Relaxed structures from a DFT study of Rh(CO)2 adsorbed on Si-terminated MnP-type RhSi(011) (axes b < a < c)

They can include metastable forms and reference structures, such as a clean host or a free molecule. Learned potentials proposed many of the starting structures, and made any amorphous part.

A slab (C2O2Rh49Si48), relaxed in rev-vdW-DF2 with the first 48 atoms held:
101
Lattice="13.2151 0 0 -5.5688 11.9845 0 0 0 25" pbc="T T F"
Si 12.645 1.027 6
Si 5.431 1.414 6
Si 7.949 4.023 6
Si 0.735 4.41 6
Si 3.253 7.019 6
Si 9.255 7.406 6
Si -1.443 10.016 6
Si 4.559 10.403 6
Rh 10.353 0.718 6.726
Rh 1.421 2.201 6.726
Rh 5.657 3.714 6.726
Rh 9.94 5.197 6.726
Rh 0.961 6.71 6.726
Rh 5.244 8.194 6.726
Rh -3.735 9.707 6.726
Rh 0.548 11.19 6.726
Rh 3.475 0.243 6.992
Rh 7.711 1.756 6.992
Rh -1.221 3.239 6.992
Rh 3.015 4.752 6.992
Rh 7.298 6.235 6.992
Rh -1.681 7.748 6.992
Rh 2.602 9.231 6.992
Rh 6.838 10.744 6.992
Si 3.701 2.543 7.718
Si 9.702 2.93 7.718
Si -0.995 5.539 7.718
Si 5.006 5.926 7.718
Si 7.524 8.535 7.718
Si 0.31 8.922 7.718
Si 2.828 11.531 7.718
Si -4.386 11.918 7.718
Si 0.161 2.173 8.795
Si 6.162 2.559 8.795
Si 8.68 5.169 8.795
Si 1.466 5.556 8.795
Si 3.984 8.165 8.795
Si -3.23 8.552 8.795
Si -0.712 11.161 8.795
Si 5.289 11.548 8.795
Rh 6.848 0.35 9.521
Rh 11.084 1.863 9.521
Rh 2.152 3.346 9.521
Rh 6.388 4.859 9.521
Rh -2.544 6.343 9.521
Rh 1.692 7.856 9.521
Rh 5.975 9.339 9.521
Rh -3.004 10.852 9.521
Rh 4.22 1.395 9.733
Rh 8.444 2.924 9.728
Rh 3.745 5.915 9.735
Rh 8.045 7.388 9.73
Rh -0.952 8.911 9.734
Rh 7.565 11.899 9.738
Rh -0.477 4.39 9.754
Rh 3.366 10.412 9.766
Si 9.113 0.738 10.49
Si 1.92 1.088 10.493
Si 4.428 3.703 10.483
Si 10.447 4.08 10.504
Si -0.272 6.706 10.484
Si 5.755 7.072 10.48
Si 8.25 9.691 10.499
Si 1.055 10.075 10.476
Si 11.719 0.795 11.57
Si 4.752 9.421 11.646
Si 5.614 0.463 11.663
Si 0.931 3.463 11.657
Si 7.011 3.792 11.657
Si 9.45 6.472 11.669
Si 2.318 6.787 11.663
Si -2.385 9.787 11.668
Rh 3.309 0.174 12.26
Rh 7.715 1.576 12.271
Rh -1.369 3.138 12.292
Rh 3.023 4.579 12.269
Rh 7.147 6.168 12.261
Rh -1.679 7.576 12.277
Rh 2.439 9.154 12.255
Rh 6.818 10.564 12.325
Rh 5.022 2.639 12.503
Rh 9.226 4.171 12.509
Rh 0.324 5.638 12.492
Rh 4.546 7.157 12.504
Rh 8.84 8.648 12.526
Rh -0.157 10.161 12.495
Rh 4.165 11.579 12.469
Rh 0.744 1.189 12.583
Si 5.253 4.946 13.047
Si 0.55 7.945 13.044
Si 1.847 11.332 13.047
Si 2.731 2.358 13.066
Si -1.98 5.329 13.053
Si 6.539 8.323 13.072
Si -4.146 10.95 13.072
Si 9.819 2.014 13.22
Rh 11.609 0.832 14.092
C -0.584 2.02 15.156
C 5.286 11.616 15.349
O -0.04 2.73 15.885
O 4.829 10.896 16.124

A slab (C2O2Rh49Si48), relaxed in rev-vdW-DF2 with the first 48 atoms held:
101
Lattice="13.2151 0 0 -5.5688 11.9845 0 0 0 25" pbc="T T F"
Si 12.645 1.027 6
Si 5.431 1.414 6
Si 7.949 4.023 6
Si 0.735 4.41 6
Si 3.253 7.019 6
Si 9.255 7.406 6
Si -1.443 10.016 6
Si 4.559 10.403 6
Rh 10.353 0.718 6.726
Rh 1.421 2.201 6.726
Rh 5.657 3.714 6.726
Rh 9.94 5.197 6.726
Rh 0.961 6.71 6.726
Rh 5.244 8.194 6.726
Rh -3.735 9.707 6.726
Rh 0.548 11.19 6.726
Rh 3.475 0.243 6.992
Rh 7.711 1.756 6.992
Rh -1.221 3.239 6.992
Rh 3.015 4.752 6.992
Rh 7.298 6.235 6.992
Rh -1.681 7.748 6.992
Rh 2.602 9.231 6.992
Rh 6.838 10.744 6.992
Si 3.701 2.543 7.718
Si 9.702 2.93 7.718
Si -0.995 5.539 7.718
Si 5.006 5.926 7.718
Si 7.524 8.535 7.718
Si 0.31 8.922 7.718
Si 2.828 11.531 7.718
Si -4.386 11.918 7.718
Si 0.161 2.173 8.795
Si 6.162 2.559 8.795
Si 8.68 5.169 8.795
Si 1.466 5.556 8.795
Si 3.984 8.165 8.795
Si -3.23 8.552 8.795
Si -0.712 11.161 8.795
Si 5.289 11.548 8.795
Rh 6.848 0.35 9.521
Rh 11.084 1.863 9.521
Rh 2.152 3.346 9.521
Rh 6.388 4.859 9.521
Rh -2.544 6.343 9.521
Rh 1.692 7.856 9.521
Rh 5.975 9.339 9.521
Rh -3.004 10.852 9.521
Rh 4.222 1.395 9.735
Rh -0.47 4.396 9.728
Rh 3.746 5.915 9.73
Rh 8.04 7.381 9.738
Rh 3.351 10.382 9.734
Rh 7.57 11.905 9.733
Rh 8.46 2.946 9.767
Rh -0.95 8.908 9.754
Si 9.129 0.709 10.476
Si 1.928 1.082 10.483
Si 4.425 3.705 10.481
Si 10.48 4.082 10.491
Si -0.266 6.699 10.504
Si 5.748 7.071 10.5
Si 8.26 9.69 10.492
Si 1.064 10.069 10.484
Si 6.978 3.786 11.646
Si 9.435 6.469 11.57
Si 5.615 0.468 11.663
Si 11.706 0.793 11.663
Si 0.921 3.462 11.657
Si 2.324 6.803 11.669
Si 4.748 9.452 11.668
Si -2.384 9.795 11.657
Rh 3.315 0.177 12.269
Rh 7.71 1.576 12.255
Rh -1.385 3.167 12.271
Rh 3.018 4.587 12.26
Rh 7.144 6.142 12.327
Rh -1.709 7.571 12.291
Rh 2.446 9.16 12.277
Rh 6.847 10.565 12.261
Rh 0.714 1.173 12.503
Rh 5.012 2.644 12.505
Rh 9.183 4.164 12.47
Rh 0.332 5.63 12.509
Rh 4.555 7.167 12.527
Rh -0.156 10.16 12.492
Rh 4.148 11.63 12.495
Rh 8.848 8.667 12.583
Si 9.935 1.957 13.048
Si 2.708 2.354 13.047
Si 1.841 11.337 13.044
Si 5.229 4.943 13.073
Si 0.536 7.94 13.053
Si 6.546 8.346 13.073
Si -4.144 10.961 13.067
Si -1.873 5.259 13.221
Rh 9.52 6.388 14.092
C -3.041 7.812 15.157
C 8.744 5.199 15.346
O -2.622 8.601 15.888
O 8.28 4.48 16.117

A slab (C2O2Rh49Si48), relaxed in rev-vdW-DF2 with the first 48 atoms held:
101
Lattice="13.2151 0 0 -5.5688 11.9845 0 0 0 25" pbc="T T F"
Si 12.645 1.027 6
Si 5.431 1.414 6
Si 7.949 4.023 6
Si 0.735 4.41 6
Si 3.253 7.019 6
Si 9.255 7.406 6
Si -1.443 10.016 6
Si 4.559 10.403 6
Rh 10.353 0.718 6.726
Rh 1.421 2.201 6.726
Rh 5.657 3.714 6.726
Rh 9.94 5.197 6.726
Rh 0.961 6.71 6.726
Rh 5.244 8.194 6.726
Rh -3.735 9.707 6.726
Rh 0.548 11.19 6.726
Rh 3.475 0.243 6.992
Rh 7.711 1.756 6.992
Rh -1.221 3.239 6.992
Rh 3.015 4.752 6.992
Rh 7.298 6.235 6.992
Rh -1.681 7.748 6.992
Rh 2.602 9.231 6.992
Rh 6.838 10.744 6.992
Si 3.701 2.543 7.718
Si 9.702 2.93 7.718
Si -0.995 5.539 7.718
Si 5.006 5.926 7.718
Si 7.524 8.535 7.718
Si 0.31 8.922 7.718
Si 2.828 11.531 7.718
Si -4.386 11.918 7.718
Si 0.161 2.173 8.795
Si 6.162 2.559 8.795
Si 8.68 5.169 8.795
Si 1.466 5.556 8.795
Si 3.984 8.165 8.795
Si -3.23 8.552 8.795
Si -0.712 11.161 8.795
Si 5.289 11.548 8.795
Rh 6.848 0.35 9.521
Rh 11.084 1.863 9.521
Rh 2.152 3.346 9.521
Rh 6.388 4.859 9.521
Rh -2.544 6.343 9.521
Rh 1.692 7.856 9.521
Rh 5.975 9.339 9.521
Rh -3.004 10.852 9.521
Rh 4.228 1.394 9.729
Rh 8.439 2.925 9.729
Rh -0.471 4.391 9.736
Rh 3.743 5.922 9.704
Rh 8.04 7.381 9.733
Rh -0.951 8.914 9.734
Rh 3.351 10.381 9.736
Rh 7.573 11.913 9.74
Si 4.446 3.717 10.44
Si 9.123 0.71 10.474
Si 1.938 1.084 10.497
Si 10.446 4.079 10.479
Si -0.27 6.7 10.476
Si 5.746 7.063 10.5
Si 8.249 9.692 10.48
Si 1.06 10.066 10.485
Si 2.318 6.787 11.634
Si 5.598 0.44 11.661
Si 11.704 0.788 11.666
Si 0.929 3.43 11.675
Si 6.961 3.799 11.686
Si 9.426 6.45 11.662
Si 4.738 9.429 11.671
Si -2.386 9.778 11.669
Rh 2.991 4.568 12.124
Rh 7.699 1.576 12.239
Rh 3.292 0.151 12.271
Rh -1.387 3.16 12.257
Rh 7.13 6.147 12.277
Rh -1.687 7.564 12.255
Rh 2.442 9.151 12.272
Rh 6.831 10.555 12.261
Rh 4.973 2.601 12.417
Rh 0.715 1.168 12.507
Rh 9.221 4.158 12.491
Rh 0.317 5.628 12.488
Rh 4.532 7.128 12.517
Rh 8.831 8.623 12.5
Rh -0.157 10.143 12.503
Rh 4.138 11.623 12.49
Si 9.927 1.946 13.031
Si -1.99 5.332 13.037
Si 0.547 7.928 13.037
Si 1.837 11.331 13.042
Si 6.529 8.315 13.057
Si -4.158 10.925 13.051
Si 2.711 2.309 13.214
Si 5.247 4.909 13.219
Rh 3.658 3.866 14.687
C 1.988 4.136 15.562
C 4.796 3.226 16.071
O 1.001 4.361 16.113
O 5.459 2.739 16.876

A slab (C2O2Rh49Si48), relaxed in rev-vdW-DF2 with the first 48 atoms held:
101
Lattice="13.2151 0 0 -5.5688 11.9845 0 0 0 25" pbc="T T F"
Si 12.645 1.027 6
Si 5.431 1.414 6
Si 7.949 4.023 6
Si 0.735 4.41 6
Si 3.253 7.019 6
Si 9.255 7.406 6
Si -1.443 10.016 6
Si 4.559 10.403 6
Rh 10.353 0.718 6.726
Rh 1.421 2.201 6.726
Rh 5.657 3.714 6.726
Rh 9.94 5.197 6.726
Rh 0.961 6.71 6.726
Rh 5.244 8.194 6.726
Rh -3.735 9.707 6.726
Rh 0.548 11.19 6.726
Rh 3.475 0.243 6.992
Rh 7.711 1.756 6.992
Rh -1.221 3.239 6.992
Rh 3.015 4.752 6.992
Rh 7.298 6.235 6.992
Rh -1.681 7.748 6.992
Rh 2.602 9.231 6.992
Rh 6.838 10.744 6.992
Si 3.701 2.543 7.718
Si 9.702 2.93 7.718
Si -0.995 5.539 7.718
Si 5.006 5.926 7.718
Si 7.524 8.535 7.718
Si 0.31 8.922 7.718
Si 2.828 11.531 7.718
Si -4.386 11.918 7.718
Si 0.161 2.173 8.795
Si 6.162 2.559 8.795
Si 8.68 5.169 8.795
Si 1.466 5.556 8.795
Si 3.984 8.165 8.795
Si -3.23 8.552 8.795
Si -0.712 11.161 8.795
Si 5.289 11.548 8.795
Rh 6.848 0.35 9.521
Rh 11.084 1.863 9.521
Rh 2.152 3.346 9.521
Rh 6.388 4.859 9.521
Rh -2.544 6.343 9.521
Rh 1.692 7.856 9.521
Rh 5.975 9.339 9.521
Rh -3.004 10.852 9.521
Rh 4.224 1.393 9.736
Rh 8.446 2.925 9.74
Rh -0.468 4.391 9.729
Rh 3.743 5.921 9.729
Rh 8.048 7.387 9.736
Rh -0.953 8.918 9.704
Rh 3.344 10.377 9.733
Rh 7.568 11.91 9.733
Si -0.25 6.713 10.44
Si 9.122 0.704 10.48
Si 1.933 1.078 10.485
Si 4.426 3.706 10.474
Si 10.457 4.08 10.497
Si 5.75 7.076 10.479
Si 8.249 9.697 10.476
Si 1.05 10.059 10.5
Si -2.378 9.784 11.634
Si 5.611 0.441 11.671
Si 11.702 0.79 11.669
Si 0.902 3.436 11.661
Si 7.008 3.784 11.666
Si 9.448 6.427 11.675
Si 2.265 6.795 11.686
Si 4.731 9.446 11.662
Rh -1.705 7.564 12.123
Rh 3.003 4.572 12.239
Rh 3.315 0.163 12.272
Rh 7.704 1.567 12.261
Rh -1.404 3.147 12.271
Rh 7.132 6.156 12.257
Rh 2.434 9.143 12.277
Rh 6.832 10.56 12.255
Rh 0.277 5.597 12.417
Rh 0.716 1.155 12.503
Rh 5.011 2.635 12.49
Rh 9.234 4.164 12.507
Rh 4.525 7.154 12.491
Rh 8.836 8.624 12.488
Rh -0.164 10.124 12.517
Rh 4.135 11.619 12.5
Si 2.71 2.342 13.042
Si 5.231 4.942 13.031
Si 6.529 8.329 13.038
Si -4.149 10.924 13.037
Si 9.93 1.937 13.051
Si 1.833 11.311 13.057
Si -1.985 5.305 13.212
Si 0.551 7.905 13.219
Rh -1.039 6.863 14.687
C -2.71 7.129 15.562
C 0.101 6.226 16.071
O 9.515 7.351 16.11
O 0.765 5.741 16.876
